Relaxed structures: amorphous La51Ti27Al22 oxide

A learned potential made each cell by melting and quenching, and DFT then relaxed it at 0 K.

A cell of the glass, with its volume free (Al8La20O62Ti10), relaxed in r2SCAN+rVV10:
100
Lattice="11.2918 0 0 0 11.2918 0 0 0 11.2918" pbc="T T T"
Al 7.85 2.693 0.038
O 9.643 5.254 0.029
O 1.388 5.05 0.131
O 9.996 8.948 0.197
La 0.053 6.996 0.423
La 8.036 7.257 0.731
Al 1.902 1.188 0.92
O 9.061 1.82 0.942
La 2.842 9.54 1.048
O 7.531 9.809 1.11
O 7.262 3.913 1.204
O 0.942 11.031 1.191
La 5.033 3.07 1.321
O 0.963 2.489 1.555
O 3.522 7.451 1.624
La 9.695 11.017 1.593
Al 1.409 4.174 1.659
O 3.42 0.984 1.855
O 3.089 4.414 2.037
O 9.749 6.517 2.304
La 9.258 4.039 2.393
O 0.848 8.334 2.466
O 5.08 9.954 2.493
O 6.824 7.697 2.635
Ti 6.883 9.52 2.841
O 5.905 1.308 2.868
O 0.379 4.58 3.046
Ti 4.484 0.266 3.256
O 5.199 4.373 3.489
La 4.533 7.427 3.647
Ti 1.034 9.72 3.602
O 2.707 10.333 3.565
O 8.213 10.62 3.571
O 10.909 10.856 3.734
Al 3.438 4.374 3.759
La 0.656 1.844 4.012
O 9.72 2.257 4.116
La 11.158 6.656 4.115
O 2.822 2.844 4.364
O 8.014 4.188 4.504
O 3.105 5.808 4.705
La 7.434 1.578 4.772
Al 6.328 4.525 4.827
O 6.447 8.909 4.771
O 9.026 7.522 5.003
O 4.885 0.309 5.083
O 0.766 8.771 5.178
O 6.07 6.205 5.286
Al 7.305 7.449 5.325
La 9.508 9.771 5.523
O 3.689 8.503 5.738
O 1.554 11.215 5.929
O 5.871 3.234 5.96
La 3.808 2.102 6.29
O 0.331 2.302 6.317
Ti 2.27 9.409 6.333
La 9.784 3.783 6.372
O 0.002 5.883 6.437
O 7.713 11.087 6.491
La 5.615 9.944 6.753
La 3.886 6.083 7.024
O 7.305 7.862 7.076
O 8.31 2.271 7.183
Ti 0.719 0.778 7.301
O 10.243 0.073 7.361
O 10.109 8.422 7.545
O 3.759 3.933 7.736
O 1.633 8.353 7.749
O 3.298 10.198 7.736
Al 8.596 0.667 7.786
O 8.765 5.346 7.89
Ti 0.529 6.76 7.907
O 2.232 1.706 8.008
Ti 8.781 7.194 7.985
O 5.842 5.839 8.431
O 1.951 5.848 8.54
O 4.778 1.029 8.564
La 5.965 3.491 8.783
O 10.895 3.705 8.896
O 4.105 7.693 8.883
O 6.131 9.383 8.929
O 1.125 10.998 8.922
Al 2.845 8.936 9.119
Ti 3.143 0.453 9.185
Ti 6.065 7.513 9.213
O 10.603 6.602 9.271
O 8.454 0.001 9.407
La 1.988 3.634 9.388
La 10.483 9.833 9.424
Ti 9.598 4.714 9.576
O 8.066 7.557 9.585
O 8.179 3.537 9.827
O 3.674 10.233 10.245
O 4.333 4.091 10.541
O 1.865 8.262 10.5
La 6.368 10.895 10.543
O 2.595 1.527 10.629
O 6.346 1.884 10.886
La 3.617 6.238 10.982
O 5.846 7.22 10.967

A cell of the glass, with its volume free (Al9La19O62Ti10), relaxed in r2SCAN+rVV10:
100
Lattice="11.3038 0 0 0 11.3038 0 0 0 11.3038" pbc="T T T"
La 8.865 0.393 0.069
O 0.886 4.467 0.058
O 10.386 9.696 0.121
O 10.738 1.943 0.443
O 5.579 3.502 0.496
Al 6.208 5.13 0.465
O 5.173 6.551 0.51
O 6.679 0.957 0.591
La 0.894 0.097 0.68
O 2.8 1.425 0.667
O 9.488 4.6 0.862
La 4.751 11.18 0.879
O 11.173 6.924 1.187
Ti 3.127 8.217 1.253
O 1.682 9.276 1.612
O 3.126 3.763 2.038
O 8.624 7.329 2.142
O 6.807 5.269 2.151
O 4.501 9.248 2.162
La 6.334 7.649 2.358
La 10.319 8.786 2.41
O 8.728 10.844 2.409
Ti 2.831 1.925 2.548
O 4.496 1.412 2.779
O 2.877 7.316 2.821
O 1.77 0.397 2.895
La 9.215 4.921 3.016
O 7.937 2.464 3.204
La 5.582 3.595 3.246
La 2.056 5.208 3.539
Ti 8.19 0.751 3.682
O 11.138 3.58 3.801
O 11.219 6.5 3.826
La 2.283 9.587 3.995
O 2.456 2.68 4.316
O 4.207 5.346 4.53
O 6.649 0.335 4.648
O 11.289 9.238 4.595
O 5.972 7.83 4.865
O 9.464 0.337 4.98
O 7.782 4.874 5.031
O 9.133 8.09 5.186
Ti 0.553 2.959 5.292
O 3.69 11.042 5.283
O 4.897 2.562 5.427
Al 4.648 6.792 5.423
Ti 10.719 7.17 5.382
Ti 3.151 1.411 5.596
Ti 9.723 9.959 5.678
Al 6.304 1.634 5.803
O 3.32 7.958 5.838
O 1.467 4.404 5.937
O 1.291 1.262 5.962
O 7.81 2.414 6.198
Ti 8.736 3.998 6.282
O 9.923 5.722 6.251
La 5.61 9.853 6.308
O 8.011 9.918 6.597
O 10.484 3.031 6.657
La 7.583 6.941 6.735
O 0.543 7.498 6.814
O 5.292 6.142 6.94
O 10.642 10.39 7.131
La 3.822 4.254 7.187
Al 2.24 7.595 7.195
O 6.061 0.797 7.317
O 3.409 1.707 7.441
La 8.599 0.694 7.769
O 8.026 4.694 7.81
La 0.285 5.088 8.024
O 2.587 6.078 7.971
La 0.862 1.369 8.278
O 6.127 8.344 8.281
Al 4.671 0.882 8.379
O 4.256 10.513 8.37
O 2.246 8.631 8.578
O 1.723 3.384 8.853
O 8.846 8.073 8.935
La 11.078 9.233 9.124
O 10.26 0.483 9.343
O 4.512 4.65 9.376
Al 3.031 9.906 9.423
Al 8.223 4.08 9.457
La 4.491 6.901 9.5
Ti 7.362 9.019 9.465
O 7.601 10.794 9.511
O 9.982 4.014 9.635
O 7.629 2.467 9.748
O 1.667 10.96 9.75
O 11.239 6.808 9.791
O 4.809 1.593 9.951
O 7.363 5.289 10.433
Al 6.234 2.228 10.773
La 3.155 3.531 10.864
O 3.762 9.328 10.907
La 9.062 6.817 11.118
Ti 0.907 6.297 11.241
O 2.62 6.863 11.245
O 7.175 8.465 11.159
Al 10.608 3.611 11.269

A cell of the glass, with its volume free (Al8La20O64Ti11), relaxed in r2SCAN+rVV10:
103
Lattice="11.2535 0 0 0 11.2535 0 0 0 11.2535" pbc="T T T"
O 10.004 1.009 0.084
O 7.861 6.518 0.096
O 5.256 8.22 0.08
O 0.259 7.254 0.289
O 3.74 3.41 0.473
O 1.139 4.386 0.71
La 0.58 10.788 0.881
O 2.857 0.84 0.989
O 5.604 1.242 0.992
O 3.852 5.898 1.071
La 4.774 10.119 1.134
O 2.492 9.21 1.381
O 9.954 9.383 1.417
La 10.189 5.681 1.707
O 10.168 3.213 1.828
Ti 2.438 4.825 1.787
La 8.353 1.686 1.854
La 6.257 6.755 1.921
O 7.204 9.117 2.187
O 7.67 4.697 2.376
La 4.217 1.88 2.646
O 1.363 6.024 2.845
Ti 8.916 9.278 2.883
O 9.16 7.264 3.025
O 2.641 3.558 3.095
O 0.941 0.676 3.164
O 9.128 11.139 3.261
O 4.881 8.074 3.475
La 2.485 8.303 3.473
O 3.634 10.699 3.547
La 0.269 2.86 3.664
O 6.108 0.649 3.816
Ti 7.239 4.335 4.039
O 5.665 3.286 4.122
O 8.19 2.605 4.236
Ti 2.178 0.139 4.392
O 10.552 5.3 4.394
O 6.426 6.027 4.356
O 3.297 6.053 4.477
Al 9.882 7.173 4.669
Al 6.681 1.911 4.841
Ti 1.21 5.778 4.809
O 9.403 8.962 4.781
La 5.702 9.937 4.984
O 0.425 7.455 5.078
O 1.315 9.992 5.057
Ti 4.771 7.008 5.216
O 2.698 1.639 5.287
O 1.29 4.081 5.446
La 10.011 11.15 5.403
La 3.717 3.947 5.554
O 3.732 8.429 5.747
O 10.768 2.112 5.845
O 7.565 4.427 6.03
O 8.938 6.626 6.069
O 6.414 7.907 6.119
Al 7.134 6.187 6.232
O 7.786 10.832 6.351
O 6.233 1.916 6.52
O 5.162 5.694 6.602
La 9.839 4.226 6.651
O 2.048 6.109 6.688
La 1.573 8.538 7.056
O 10.833 9.775 7.307
Al 6.736 0.473 7.432
La 8.545 8.663 7.427
O 5.241 10.771 7.366
La 1.394 1.961 7.471
O 3.037 3.713 7.721
O 2.346 11.033 7.687
O 7.329 6.211 8.115
La 6.372 3.722 8.216
O 0.449 4.121 8.338
Ti 1.974 5.19 8.254
Ti 3.83 10.499 8.518
O 3.428 8.723 8.706
O 10.571 1.04 8.79
O 7.527 1.135 8.848
O 8.633 4.086 8.762
O 0.951 6.873 8.9
La 5.372 7.31 8.878
Al 10.993 10.535 8.888
O 6.904 8.907 8.997
O 9.387 7.3 9.294
O 9.375 10.132 9.47
O 5.008 2.271 9.622
O 3.194 5.671 9.67
Ti 8.341 5.731 9.732
Al 8.957 0.55 9.89
O 1.873 2.016 9.921
Al 10.883 6.739 10.016
O 0.921 9.892 10.012
O 5.806 5.153 10.076
O 4.158 11.143 10.189
La 10.929 3.041 10.54
O 10.066 5.245 10.538
Ti 6.448 1.503 10.607
Ti 3.414 1.743 10.739
La 2.357 7.807 10.777
Al 4.267 4.866 10.853
O 7.585 2.746 11.024
La 8.075 8.935 10.995
O 7.587 0.032 11.125

A cell of the glass, with its volume free (Al9La19O62Ti10), relaxed in r2SCAN+rVV10:
100
Lattice="11.2305 0 0 0 11.2305 0 0 0 11.2305" pbc="T T T"
La 8.161 9.051 0.062
O 0.998 0.768 0.345
O 7.053 6.83 0.406
Al 4.329 7.953 0.532
O 10.294 4.744 0.577
La 0.101 6.844 0.701
Al 11.056 10.629 0.653
O 2.568 8.206 0.754
O 4.995 9.571 0.792
O 1.974 5.33 0.939
La 0.615 3.093 1.268
O 7.688 4.356 1.527
O 5.093 4.534 1.47
O 5.379 1.393 1.758
Ti 6.518 5.843 1.803
O 9.344 7.896 1.942
O 9.716 10.597 1.934
La 7.847 1.082 1.986
O 3.156 2.818 2.015
O 4.937 7.112 1.972
La 3.037 0.33 2.052
O 0.95 10.204 2.103
O 7.313 9.78 2.231
Al 1.949 8.824 2.282
Ti 4.95 2.959 2.469
O 9.773 2.42 2.806
La 3.088 5.858 2.924
O 1.238 7.44 3.03
Ti 8.859 9.158 3.077
O 1.34 1.557 3.189
O 3.256 9.501 3.219
O 1.296 4.247 3.395
La 5.491 9.154 3.474
O 7.13 5.982 3.554
O 6.516 2.835 3.813
La 10.779 0.325 3.957
La 8.853 4.138 4.039
Ti 2.386 2.751 4.07
O 8.381 0.151 4.17
O 3.769 1.362 4.221
O 4.102 3.955 4.228
O 7.611 8.389 4.547
O 10.141 9.099 4.524
O 4.955 7.216 4.758
Al 5.584 3.538 5.114
Al 0.871 4.721 5.068
O 10.486 5.219 5.301
O 2.064 5.989 5.328
O 1.501 10.521 5.283
Ti 6.622 6.699 5.357
La 1.152 8.197 5.38
O 1.548 3.135 5.628
O 5.519 10.801 5.668
Al 4.375 0.895 5.778
O 6.221 4.943 5.872
O 9.092 2.668 6.048
Ti 8.979 8.458 5.954
La 7.673 0.714 6.184
O 10.808 0.616 6.376
O 5.297 2.344 6.426
O 8.26 6.819 6.492
Ti 1.431 0.217 6.806
La 3.854 5.89 6.829
O 10.608 8.138 6.944
O 8.364 9.809 6.96
O 3.292 0.513 7.076
O 5.778 7.347 7.144
Ti 10.289 2.188 7.337
O 2.944 8.054 7.271
La 4.865 9.422 7.55
O 1.084 1.874 7.957
O 10.803 3.844 8.127
La 10.044 6.082 8.147
O 2.524 4.674 8.25
O 1.241 10.322 8.226
O 9.261 1.126 8.395
Ti 5.484 2.809 8.417
Al 1.239 3.563 8.591
La 10.141 9.915 8.649
O 5.444 4.587 8.726
O 6.911 1.816 8.774
La 6.717 6.694 9.202
O 8.966 7.875 9.419
La 2.072 8.3 9.513
O 6.31 9.109 9.508
O 4.257 2.366 9.626
O 8.367 4.986 9.642
O 0.589 6.648 9.609
O 3.996 10.462 9.644
La 2.392 0.935 9.691
Al 8.215 1.075 9.939
O 4.256 7.042 10.233
O 1.596 3.19 10.279
La 3.511 4.623 10.535
Al 5.523 10.343 10.53
O 9.506 11.052 10.601
O 0.102 9.187 10.847
O 6.946 0.118 10.862
O 8.67 2.363 11.078
Ti 8.682 4.176 11.213

A cell of the glass, with its volume free (Al8La20O64Ti11), relaxed in r2SCAN+rVV10:
103
Lattice="11.3345 0 0 0 11.3345 0 0 0 11.3345" pbc="T T T"
La 6.388 0.526 0.142
O 4.099 1.117 0.176
La 6.817 4.723 0.296
La 10.386 2.197 0.487
O 3.399 4.577 0.487
O 7.84 7.048 0.452
O 9.531 9.35 0.65
O 1.548 2.245 0.758
Ti 1.665 3.98 1.036
La 5.515 8.084 0.979
O 8.551 0.884 1.059
O 6.178 2.731 1.148
O 3.323 7.064 1.601
O 7.271 9.749 1.684
Ti 8.592 7.936 1.839
O 11.308 4.305 1.886
O 10.885 0.143 2.033
O 10.136 6.907 2.034
O 5.665 5.7 2.09
Ti 9.227 10.763 2.075
Ti 3.916 5.502 2.317
O 2.358 11.151 2.405
La 3.762 1.711 2.539
O 5.766 0.509 2.75
O 2.687 3.968 2.778
La 7.492 2.295 3.062
O 8.26 4.605 3.112
O 7.496 7.511 3.247
O 5.037 9.167 3.218
Al 0.794 11.103 3.222
Ti 10.064 4.417 3.271
O 9.392 9.172 3.327
Ti 6.496 10.274 3.263
O 9.971 2.596 3.409
Ti 10.961 7.768 3.517
O 8.298 0.142 3.578
La 2.806 8.49 3.553
O 0.651 9.376 3.61
O 1.104 6.757 3.721
O 3.935 6.118 4.068
O 5.641 3.179 4.228
O 0.511 0.799 4.632
La 6.519 5.508 4.652
Al 8.379 8.328 4.743
La 1.938 4.795 4.849
O 9.814 7.119 4.751
O 10.885 4.381 4.921
O 7.108 9.693 4.927
O 3.71 1.323 4.988
Ti 10.985 2.363 5.208
Ti 4.879 2.442 5.762
O 7.364 7.319 5.869
O 3.025 8.89 5.915
La 8.446 11.324 6.121
O 3.903 3.943 6.196
La 5.409 8.635 6.237
O 1.108 2.776 6.342
O 9.697 2.02 6.35
O 6.671 1.767 6.48
O 7.982 4.622 6.471
O 9.265 9.139 6.495
O 2.343 6.131 6.669
La 2.277 0.591 6.973
La 9.395 6.371 6.96
O 5.222 6.125 7.145
Al 2.154 7.843 7.066
O 0.443 8.014 7.091
Al 3.718 5.271 7.333
O 6.364 10.558 7.418
O 4.359 1.631 7.546
Al 10.717 9.277 7.534
O 0.056 10.923 7.656
Al 5.906 0.844 7.839
La 8.245 3.197 8.201
O 5.71 8.245 8.454
O 8.812 0.026 8.565
La 0.805 3.626 8.596
O 10.173 4.913 8.616
O 3.044 7.933 8.602
Ti 6.121 6.292 8.822
O 3.534 10.66 8.838
O 3.104 4.715 8.87
O 7.881 6.754 8.913
Al 10.484 0.378 8.99
O 2.097 1.724 9.143
O 10.071 8.775 9.146
La 7.727 9.27 9.091
O 6.287 4.425 9.252
O 6.35 1.564 9.371
O 10.456 2.088 9.411
Ti 4.293 9.187 9.441
La 4.202 2.829 9.766
O 5.229 6.608 10.445
O 11.223 10.938 10.447
O 5.905 9.737 10.533
La 2.563 6.672 10.583
Al 10.781 9.225 10.723
O 0.88 4.785 10.807
La 10.113 6.02 10.78
O 0.494 7.848 10.983
La 2.256 11.25 11.001
O 3.454 9.025 11.069
O 9.006 4.025 11.298

A cell of the glass, with its volume free (Al9La19O62Ti10), relaxed in r2SCAN+rVV10:
100
Lattice="11.09 0 0 0 11.09 0 0 0 11.09" pbc="T T T"
La 4.622 3.093 0.311
La 5.654 7.078 0.281
O 3.208 7.63 0.277
O 9.075 3.425 0.503
O 1.021 3.293 0.561
O 6.791 2.296 0.684
O 7.741 6.116 0.944
O 9.031 0.286 1.021
O 0.995 10.116 1.156
La 6.847 0.011 1.425
O 2.459 5.557 1.387
O 9.803 7.895 1.398
O 5.196 5.022 1.629
La 10.748 1.576 1.657
O 3.715 10.168 1.725
Al 1.418 4.251 2.001
O 11.024 5.333 1.967
La 1.257 7.554 1.973
O 6.528 8.118 2.212
O 3.128 3.482 2.345
Ti 8.265 7.366 2.265
La 7.521 3.808 2.505
Al 2.13 10.575 2.452
O 5.055 1.503 2.639
Al 3.775 5.199 2.699
O 2.036 1.147 2.969
Al 3.509 2.04 3.256
O 8.733 5.794 3.328
O 9.562 2.833 3.413
O 3.374 6.845 3.413
La 4.528 8.88 3.613
O 10.333 0.303 3.692
O 1.802 9.344 3.652
O 6.414 10.463 3.717
O 0.957 4.017 3.77
Ti 10.594 5.289 3.885
O 8.569 8.338 3.937
O 7.355 1.761 4.055
O 0.231 6.914 4.099
O 6.226 4.74 4.332
Ti 5.68 0.994 4.519
Ti 9.205 1.406 4.536
O 3.532 4.747 4.555
La 10.685 9.217 4.722
Al 7.458 9.456 4.715
O 4.265 2.451 4.897
O 4.049 10.853 4.857
Ti 3.057 6.455 5.357
La 7.759 6.298 5.493
O 6.341 8.332 5.462
O 8.539 10.609 5.465
O 9.851 4.902 5.6
Ti 5.142 4.236 5.65
O 3.314 8.275 5.82
La 1.916 3.339 5.867
Ti 2.82 10.298 6.168
O 6.022 1.061 6.322
O 9.817 1.774 6.289
O 1.721 5.765 6.324
O 4.623 5.995 6.354
O 1.037 9.675 6.541
O 2.259 1.008 6.641
O 9.63 7.845 6.614
O 6.68 4.275 6.86
O 3.818 3.768 7.351
La 7.897 0.441 7.541
La 9.721 3.746 7.551
La 5.065 8.004 7.57
O 3.745 10.204 7.718
O 7.442 6.684 7.85
La 0.314 0.339 7.992
La 4.46 1.494 8.004
La 0.819 7.59 8.112
Ti 8.649 8.193 8.071
O 7.04 9.341 8.079
O 0.808 3.091 8.304
O 9.515 10.038 8.423
Al 6.755 4.965 8.524
Al 3.785 5.147 8.504
O 2.906 6.69 8.739
O 8.866 1.975 9.036
O 5.33 5.845 9.115
O 8.362 4.589 9.295
O 9.678 7.54 9.385
O 1.047 9.514 9.351
O 6.092 0.451 9.507
O 6.169 3.398 9.476
Al 6.442 9.847 9.661
O 5.041 8.856 9.862
O 3.11 1.654 10.013
Ti 1.501 2.606 10.012
O 3.041 4.479 10.018
O 0.461 1.159 10.238
Ti 7.886 2.882 10.282
O 0.806 6.531 10.421
La 2.985 9.879 10.54
Al 2.496 6.146 10.613
La 10.032 9.662 10.835
O 7.51 9.381 10.932
La 9.827 5.669 11.023
